Relaxed structures from a DFT study of these cases:
- Ti on V's site in VSi2 (P6222)
- Ti on Si's site in VSi2 (P6222)

They can include metastable forms and reference structures, such as a clean host or a free molecule. Learned potentials proposed many of the starting structures, and made any amorphous part.

A periodic cell (Si162TiV80), relaxed in r2SCAN:
243
Lattice="13.5865 0 0 -6.7932 11.7662 0 0 0 18.989" pbc="T T T"
Si -1.163 4.582 1.049
Si 5.692 11.107 1.049
Si 1.122 0.624 1.06
Si 5.635 0.64 1.056
Si 10.135 0.622 1.055
Ti -1.132 1.961 1.055
V 3.407 1.962 1.057
V 7.915 1.96 1.057
Si 1.187 3.3 1.055
Si 5.687 3.282 1.056
Si 10.2 3.298 1.06
Si 3.379 4.566 1.055
Si 7.897 4.561 1.056
V -3.4 5.889 1.055
V 1.139 5.892 1.053
V 5.661 5.883 1.055
Si -1.105 7.208 1.054
Si 3.422 7.206 1.054
Si 7.951 7.205 1.055
Si -3.422 8.483 1.055
Si 1.107 8.482 1.054
Si 5.634 8.48 1.054
V -5.658 9.8 1.055
V -1.132 9.805 1.055
V 3.39 9.797 1.053
Si -3.368 11.127 1.056
Si 1.15 11.123 1.055
V 6.793 -0.001 3.166
V 11.322 0.009 3.161
Si 0.018 1.274 3.194
Si 4.531 1.276 3.169
Si 9.052 1.281 3.169
Si 2.27 2.641 3.169
Si 6.791 2.646 3.169
Si 11.304 2.648 3.194
V 0 3.913 3.161
V 4.529 3.923 3.166
V 9.048 3.931 3.174
Si -2.264 5.207 3.168
Si 2.266 5.197 3.163
Si 6.791 5.201 3.167
Si -0.001 6.565 3.164
Si 4.529 6.567 3.166
Si 9.056 6.567 3.168
V -2.264 7.845 3.165
V 2.264 7.844 3.165
V 6.793 7.843 3.165
Si -4.527 9.121 3.168
Si 0 9.121 3.166
Si 4.53 9.123 3.164
Si -2.262 10.488 3.167
Si 2.263 10.492 3.163
Si 6.793 10.481 3.168
V -4.519 11.757 3.174
Si 3.425 0.639 5.279
Si 7.95 0.638 5.276
Si 12.476 0.638 5.282
V 1.137 1.961 5.282
V 5.661 1.961 5.279
V 10.185 1.961 5.282
Si -1.154 3.284 5.282
Si 3.372 3.284 5.276
Si 7.897 3.283 5.279
Si 1.158 4.562 5.275
Si 5.686 4.561 5.277
Si 10.216 4.563 5.279
V -1.133 5.885 5.279
V 3.395 5.883 5.275
V 7.925 5.883 5.277
Si -3.422 7.206 5.277
Si 1.106 7.205 5.275
Si 5.635 7.205 5.276
Si -1.106 8.483 5.276
Si 3.423 8.483 5.275
Si 7.951 8.482 5.277
V -3.396 9.806 5.277
V 1.134 9.805 5.275
V 5.662 9.803 5.279
Si -5.687 11.125 5.279
Si -1.157 11.127 5.277
Si 3.371 11.127 5.275
Si 1.106 0.638 7.388
Si 5.635 0.638 7.386
Si 10.163 0.637 7.387
V -1.132 1.961 7.39
V 3.397 1.961 7.387
V 7.925 1.961 7.387
Si 1.159 3.285 7.387
Si 5.687 3.284 7.386
Si 10.216 3.284 7.388
Si -1.159 4.562 7.387
Si 3.371 4.561 7.385
Si 7.899 4.561 7.387
V -3.397 5.884 7.387
V 1.132 5.883 7.385
V 5.661 5.883 7.386
Si -1.106 7.207 7.386
Si 3.422 7.205 7.385
Si 7.951 7.205 7.386
Si -3.422 8.483 7.386
Si 1.107 8.483 7.385
Si 5.635 8.481 7.386
V -5.661 9.804 7.387
V -1.132 9.805 7.386
V 3.397 9.805 7.385
Si -3.37 11.127 7.387
Si 1.158 11.127 7.385
Si 5.687 11.126 7.387
V 2.265 0 9.495
V 6.793 0 9.495
V 11.322 0 9.495
Si 0 1.277 9.496
Si 4.529 1.277 9.495
Si 9.057 1.277 9.495
Si 2.265 2.645 9.495
Si 6.793 2.645 9.495
Si 11.322 2.645 9.496
V 0 3.922 9.495
V 4.529 3.922 9.495
V 9.057 3.922 9.495
Si -2.265 5.2 9.495
Si 2.264 5.2 9.494
Si 6.793 5.2 9.495
Si 0 6.567 9.494
Si 4.528 6.567 9.494
Si 9.057 6.567 9.495
V -2.264 7.844 9.495
V 2.264 7.844 9.494
V 6.793 7.844 9.495
Si -4.528 9.121 9.495
Si 0.001 9.122 9.494
Si 4.529 9.121 9.494
Si -2.264 10.489 9.495
Si 2.264 10.488 9.494
Si 6.793 10.488 9.495
Si 3.423 0.639 11.604
Si 7.951 0.639 11.604
Si 12.48 0.638 11.603
V 1.132 1.961 11.604
V 5.661 1.961 11.605
V 10.19 1.961 11.604
Si -1.158 3.284 11.603
Si 3.371 3.283 11.604
Si 7.899 3.283 11.604
Si 1.158 4.561 11.604
Si 5.687 4.56 11.604
Si 10.215 4.561 11.604
V -1.132 5.884 11.603
V 3.397 5.883 11.604
V 7.925 5.883 11.604
Si -3.422 7.206 11.604
Si 1.106 7.206 11.603
Si 5.635 7.205 11.604
Si -1.106 8.483 11.604
Si 3.422 8.483 11.603
Si 7.951 8.482 11.604
V -3.396 9.805 11.604
V 1.132 9.805 11.604
V 5.661 9.805 11.603
Si -5.686 11.127 11.604
Si -1.158 11.128 11.604
Si 3.37 11.127 11.604
Si 1.107 0.638 13.711
Si 5.635 0.639 13.714
Si 10.162 0.639 13.712
V -1.132 1.961 13.709
V 3.397 1.961 13.714
V 7.925 1.961 13.714
Si 1.16 3.283 13.712
Si 5.687 3.283 13.714
Si 10.215 3.284 13.711
Si -1.159 4.561 13.711
Si 3.371 4.561 13.713
Si 7.898 4.561 13.713
V -3.397 5.884 13.712
V 1.132 5.883 13.712
V 5.661 5.883 13.713
Si -1.107 7.206 13.712
Si 3.423 7.205 13.713
Si 7.951 7.205 13.713
Si -3.422 8.483 13.713
Si 1.106 8.483 13.713
Si 5.636 8.482 13.712
V -5.66 9.805 13.712
V -1.132 9.806 13.713
V 3.397 9.805 13.712
Si -3.369 11.127 13.713
Si 1.158 11.127 13.713
Si 5.688 11.127 13.711
V 6.794 0.001 15.824
Si 0.003 1.28 15.817
Si 4.528 1.277 15.824
Si 9.057 1.278 15.824
Si 2.265 2.644 15.824
Si 6.794 2.645 15.824
Si 11.319 2.642 15.817
V 0.002 3.926 15.817
V 4.528 3.921 15.824
V 9.056 3.924 15.82
Si -2.266 5.2 15.82
Si 2.265 5.201 15.823
Si 6.793 5.199 15.823
Si 0.001 6.569 15.82
Si 4.529 6.565 15.822
Si 9.056 6.567 15.822
V -2.264 7.844 15.822
V 2.264 7.844 15.82
V 6.793 7.844 15.822
Si -4.528 9.122 15.822
Si 0 9.123 15.822
Si 4.527 9.119 15.82
Si -2.264 10.489 15.823
Si 2.263 10.487 15.823
Si 6.795 10.488 15.82
V -4.527 11.764 15.82
V 4.526 11.762 15.817
Si 3.421 0.639 17.934
Si 7.953 0.636 17.936
Si 12.474 0.621 17.905
V 1.124 1.965 17.938
V 5.661 1.961 17.934
V 10.198 1.957 17.938
Si -1.152 3.301 17.905
Si 3.369 3.286 17.936
Si 7.901 3.283 17.934
Si 1.158 4.567 17.93
Si 5.687 4.561 17.933
Si 10.209 4.565 17.931
V -1.135 5.896 17.925
V 3.398 5.883 17.933
V 7.924 5.884 17.933
Si -3.422 7.207 17.931
Si 1.106 7.208 17.93
Si 5.635 7.203 17.932
Si -1.106 8.485 17.932
Si 3.422 8.48 17.93
Si 7.951 8.481 17.931
V -3.396 9.805 17.933
V 1.131 9.805 17.933
V 5.664 9.792 17.925
Si -5.68 11.124 17.931
Si -1.159 11.128 17.933
Si 3.371 11.121 17.93

A periodic cell (Si161TiV81), relaxed in r2SCAN:
243
Lattice="13.5865 0 0 -6.7932 11.7662 0 0 0 18.989" pbc="T T T"
Si 5.648 0.633 1.042
V 3.433 1.951 0.966
V 12.438 1.96 1.043
Si 1.121 3.286 1.008
Si 5.693 3.277 1.045
Si -1.173 4.565 1.032
V 1.129 5.894 1.045
V -1.126 9.803 1.05
Si -3.36 11.128 1.036
Si 10.166 0.637 1.054
Si 1.142 0.692 1.066
V 7.932 1.961 1.051
Si 10.211 3.282 1.053
Si 3.362 4.519 1.081
Si 7.898 4.561 1.053
V 5.657 5.88 1.055
V 10.184 5.885 1.053
Si -1.109 7.207 1.051
Si 3.427 7.204 1.056
Si 7.95 7.207 1.056
Si -3.422 8.485 1.052
Si 1.108 8.485 1.052
Si 5.636 8.486 1.057
V -5.661 9.811 1.054
V 3.399 9.808 1.055
Si 1.162 11.127 1.055
Si 5.698 11.137 1.056
Si 4.533 1.286 3.139
V -0.037 3.936 3.139
V 6.789 0.003 3.164
V 11.326 0.003 3.165
Si -0.004 1.286 3.19
Si 9.058 1.277 3.165
Ti 2.264 2.578 3.165
Si 6.796 2.644 3.163
Si 11.319 2.644 3.167
V 4.565 3.936 3.191
V 9.058 3.925 3.165
Si -2.264 5.198 3.16
Si 2.264 5.229 3.165
Si 6.793 5.198 3.169
Si -0.004 6.572 3.161
Si 4.533 6.572 3.168
Si 9.058 6.567 3.165
V -2.265 7.846 3.163
V 2.264 7.837 3.165
V 6.794 7.846 3.167
Si -4.529 9.124 3.165
Si 0.001 9.123 3.164
Si 4.528 9.123 3.166
Si -2.258 10.489 3.159
Si 2.264 10.489 3.165
Si 6.787 10.489 3.17
V -4.529 11.712 3.165
Si 1.167 4.519 5.248
Si 7.949 0.637 5.276
Si 12.468 0.633 5.288
Si 3.387 0.692 5.264
V 5.677 1.96 5.287
V 10.183 1.961 5.278
Si -1.164 3.277 5.284
Si 3.408 3.286 5.321
Si 7.905 3.282 5.276
Si 5.702 4.565 5.297
Si 10.217 4.561 5.276
V -1.128 5.88 5.275
V 3.4 5.894 5.284
V 7.931 5.885 5.276
Si -3.421 7.207 5.274
Si 1.102 7.204 5.274
Si 5.637 7.207 5.279
Si -1.107 8.486 5.272
Si 3.421 8.485 5.278
Si 7.951 8.485 5.278
V -3.397 9.811 5.276
V 1.129 9.808 5.274
V 5.655 9.803 5.28
Si -5.698 11.128 5.294
Si -1.17 11.137 5.274
Si 3.367 11.127 5.275
V 1.096 1.951 5.364
Si 1.104 0.629 7.417
Si 5.633 0.638 7.389
Si 10.162 0.637 7.388
V -1.131 1.959 7.399
V 3.398 1.959 7.415
V 7.926 1.961 7.387
Si 1.163 3.296 7.411
Si 5.691 3.282 7.398
Si 10.218 3.283 7.387
Si -1.158 4.562 7.387
Si 3.37 4.566 7.394
Si 7.903 4.562 7.387
V -3.396 5.884 7.385
V 1.135 5.883 7.378
V 5.661 5.884 7.392
Si -1.107 7.205 7.382
Si 3.422 7.21 7.389
Si 7.952 7.205 7.386
Si -3.422 8.486 7.385
Si 1.106 8.483 7.383
Si 5.636 8.483 7.39
V -1.135 9.805 7.382
V 3.397 9.806 7.388
V 7.925 9.8 7.392
Si -3.372 11.135 7.381
Si 1.156 11.126 7.385
Si 5.684 11.123 7.395
V 6.795 -0.001 9.496
V 11.32 -0.001 9.5
Si -0.003 1.279 9.505
Si 4.532 1.276 9.503
Si 9.058 1.277 9.497
Si 2.264 2.647 9.509
Si 6.796 2.643 9.499
Si 11.319 2.645 9.499
V -0.003 3.924 9.502
V 4.529 3.924 9.501
V 9.058 3.922 9.497
Si -2.265 5.2 9.495
Si 2.263 5.205 9.5
Si 6.795 5.199 9.497
Si 0 6.567 9.492
Si 4.528 6.568 9.499
Si 9.058 6.566 9.495
V -2.264 7.843 9.494
V 2.263 7.845 9.495
V 6.794 7.843 9.498
Si -4.528 9.12 9.497
Si -0.001 9.122 9.493
Si 4.528 9.122 9.498
Si -2.266 10.487 9.492
Si 2.263 10.489 9.495
Si 6.793 10.487 9.501
V -4.527 11.764 9.505
Si 3.423 0.638 11.607
Si 7.951 0.638 11.605
Si 12.478 0.637 11.609
V 1.132 1.961 11.609
V 5.663 1.962 11.605
V 10.19 1.961 11.606
Si -1.16 3.283 11.607
Si 3.372 3.286 11.608
Si 7.901 3.284 11.606
Si 1.158 4.562 11.606
Si 5.689 4.563 11.607
Si 10.216 4.562 11.605
V -1.132 5.884 11.603
V 3.397 5.885 11.607
V 7.926 5.884 11.606
Si -3.422 7.206 11.604
Si 1.105 7.206 11.604
Si 5.636 7.206 11.607
Si -1.106 8.483 11.603
Si 3.422 8.483 11.606
Si 7.952 8.482 11.606
V -3.397 9.805 11.604
V 1.131 9.805 11.604
V 5.66 9.804 11.607
Si -5.688 11.126 11.608
Si -1.158 11.126 11.602
Si 3.369 11.126 11.606
Si 1.105 0.638 13.711
Si 5.637 0.637 13.71
Si 10.164 0.638 13.714
V -1.134 1.962 13.713
V 3.397 1.961 13.71
V 7.926 1.961 13.713
Si 1.156 3.286 13.711
Si 5.689 3.283 13.712
Si 10.214 3.284 13.713
Si -1.16 4.563 13.712
Si 3.371 4.562 13.713
Si 7.9 4.562 13.714
V -3.397 5.884 13.713
V 1.132 5.885 13.712
V 5.661 5.884 13.715
Si -1.107 7.206 13.712
Si 3.424 7.206 13.715
Si 7.951 7.206 13.715
Si -3.423 8.482 13.713
Si 1.107 8.483 13.713
Si 5.635 8.483 13.716
V -5.661 9.805 13.714
V -1.131 9.804 13.711
V 3.398 9.805 13.715
Si -3.369 11.126 13.711
Si 1.16 11.126 13.713
Si 5.687 11.126 13.717
V 6.795 -0.001 15.818
V 11.321 -0.001 15.823
Si -0.003 1.276 15.816
Si 4.531 1.279 15.813
Si 9.058 1.277 15.822
Si 2.265 2.647 15.81
Si 6.796 2.645 15.819
Si 11.319 2.643 15.819
V 0 3.924 15.818
V 4.532 3.924 15.816
V 9.057 3.922 15.822
Si -2.266 5.199 15.821
Si 2.266 5.205 15.819
Si 6.794 5.2 15.824
Si 0.001 6.568 15.82
Si 4.529 6.567 15.827
Si 9.057 6.566 15.823
V -2.265 7.843 15.821
V 2.266 7.845 15.823
V 6.792 7.843 15.825
Si -4.53 9.12 15.822
Si 0.001 9.122 15.821
Si 4.529 9.122 15.826
Si -2.264 10.487 15.818
Si 2.265 10.489 15.823
Si 6.795 10.487 15.827
V -4.531 11.764 15.814
Si 3.424 0.629 17.902
Si 7.953 0.637 17.931
Si 12.482 0.638 17.929
V 1.131 1.959 17.904
V 5.66 1.959 17.92
V 10.19 1.961 17.931
Si -1.163 3.282 17.921
Si 3.366 3.296 17.908
Si 7.897 3.283 17.932
Si 1.159 4.566 17.925
Si 5.686 4.562 17.932
Si 10.212 4.562 17.931
V -1.132 5.884 17.926
V 3.394 5.883 17.941
V 7.925 5.884 17.933
Si -3.423 7.205 17.932
Si 1.107 7.21 17.929
Si 5.636 7.205 17.936
Si -1.107 8.483 17.929
Si 3.423 8.483 17.936
Si 7.951 8.486 17.934
V -3.396 9.8 17.927
V 1.132 9.806 17.931
V 5.664 9.805 17.936
Si -5.686 11.135 17.938
Si -1.155 11.123 17.924
Si 3.372 11.126 17.934
